Relaxed surfaces of AuGeSiP3 (Cm)

Miller indices refer to the conventional cell with roughly a = 12.8 Å, b = 3.8 Å, c = 5.6 Å, beta = 115.9°. A slab's termination, or an adsorbate's site, needn't be the most stable one. Unless it was free, the lattice is the bulk crystal's, which may come from another functional.

A (010) slab with O added as an adsorbate (4 Au, 4 Ge, 1 O, 12 P and 4 Si atoms), relaxed in RPBE with the first 12 atoms held:
25
Lattice="5.6016 0 0 0.0329 11.5682 0 0 0 20.0302" pbc="T T F"
P 4.324 5.843 5.468
P 3.937 1.975 5.817
P 4.059 9.48 5.757
Au 5.281 11.544 6.285
Ge 5.152 3.874 6.357
Si 5.128 7.666 6.43
P 1.555 0.045 7.797
Si 2.819 1.896 7.797
P 1.488 3.766 7.797
Au 2.859 5.787 7.797
P 1.373 7.734 7.797
Ge 2.853 9.636 7.797
P 4.17 1.9 9.652
P 4.407 9.57 9.744
Ge 0.034 3.853 9.802
P 4.342 5.814 9.776
Si 0.099 7.62 9.794
Au 0.944 0.003 10.216
Si 2.436 1.875 11.135
Au 2.498 5.55 11.323
Ge 2.595 9.462 11.309
P 1.236 7.631 11.745
P 1.173 3.583 11.836
O 2.905 0.952 12.49
P 1.779 11.283 12.57

A (010) slab with CO added as an adsorbate (4 Au, 1 C, 4 Ge, 1 O, 12 P and 4 Si atoms), relaxed in RPBE with the first 12 atoms held:
26
Lattice="5.6016 0 0 0.0329 11.5682 0 0 0 20.0302" pbc="T T F"
P 4.324 5.843 5.468
P 3.937 1.975 5.817
P 4.059 9.48 5.757
Au 5.281 11.544 6.285
Ge 5.152 3.874 6.357
Si 5.128 7.666 6.43
P 1.555 0.045 7.797
Si 2.819 1.896 7.797
P 1.488 3.766 7.797
Au 2.859 5.787 7.797
P 1.373 7.734 7.797
Ge 2.853 9.636 7.797
P 4.237 1.899 9.683
P 4.265 9.586 9.74
Ge 0.101 3.881 9.83
P 4.336 5.817 9.81
Si 0.044 7.664 9.813
Au 0.332 11.475 9.97
Ge 2.294 9.771 11.138
Si 2.644 1.998 11.349
Au 2.465 5.89 11.339
P 1.331 3.766 11.847
P 1.125 7.853 11.783
P 1.576 0.167 12.17
C 3.757 2.283 12.955
O 4.095 2.35 14.048

A (010) slab with CO added as an adsorbate (4 Au, 1 C, 4 Ge, 1 O, 12 P and 4 Si atoms), relaxed in RPBE with the first 12 atoms held:
26
Lattice="5.6016 0 0 0.0329 11.5682 0 0 0 20.0302" pbc="T T F"
P 4.324 5.843 5.468
P 3.937 1.975 5.817
P 4.059 9.48 5.757
Au 5.281 11.544 6.285
Ge 5.152 3.874 6.357
Si 5.128 7.666 6.43
P 1.555 0.045 7.797
Si 2.819 1.896 7.797
P 1.488 3.766 7.797
Au 2.859 5.787 7.797
P 1.373 7.734 7.797
Ge 2.853 9.636 7.797
P 4.117 1.873 9.697
P 4.414 9.621 9.717
P 4.327 5.857 9.819
Si 0.112 7.665 9.804
Ge 0.019 3.871 9.853
Au 0.455 0.08 10.03
Si 2.233 1.705 11.036
Au 2.453 5.579 11.342
Ge 2.699 9.56 11.396
P 1.267 7.711 11.748
P 1.219 3.543 11.845
P 1.709 11.507 12.294
C 4.177 8.935 13.124
O 4.297 8.866 14.261

A (010) slab (4 Au, 4 Ge, 12 P and 4 Si atoms), relaxed in RPBE with the first 12 atoms held:
24
Lattice="5.6016 0 0 0.0329 11.5682 0 0 0 20.0302" pbc="T T F"
P 4.324 5.843 5.468
P 3.937 1.975 5.817
P 4.059 9.48 5.757
Au 5.281 11.544 6.285
Ge 5.152 3.874 6.357
Si 5.128 7.666 6.43
P 1.555 0.045 7.797
Si 2.819 1.896 7.797
P 1.488 3.766 7.797
Au 2.859 5.787 7.797
P 1.373 7.734 7.797
Ge 2.853 9.636 7.797
P 4.143 1.867 9.705
P 4.364 9.633 9.747
P 4.316 5.847 9.816
Si 0.083 7.66 9.817
Ge 0.031 3.882 9.853
Au 0.497 0.034 10.039
Si 2.26 1.74 11.061
Ge 2.44 9.699 11.224
Au 2.423 5.687 11.341
P 1.255 3.597 11.832
P 1.226 7.774 11.758
P 1.668 0.018 12.368
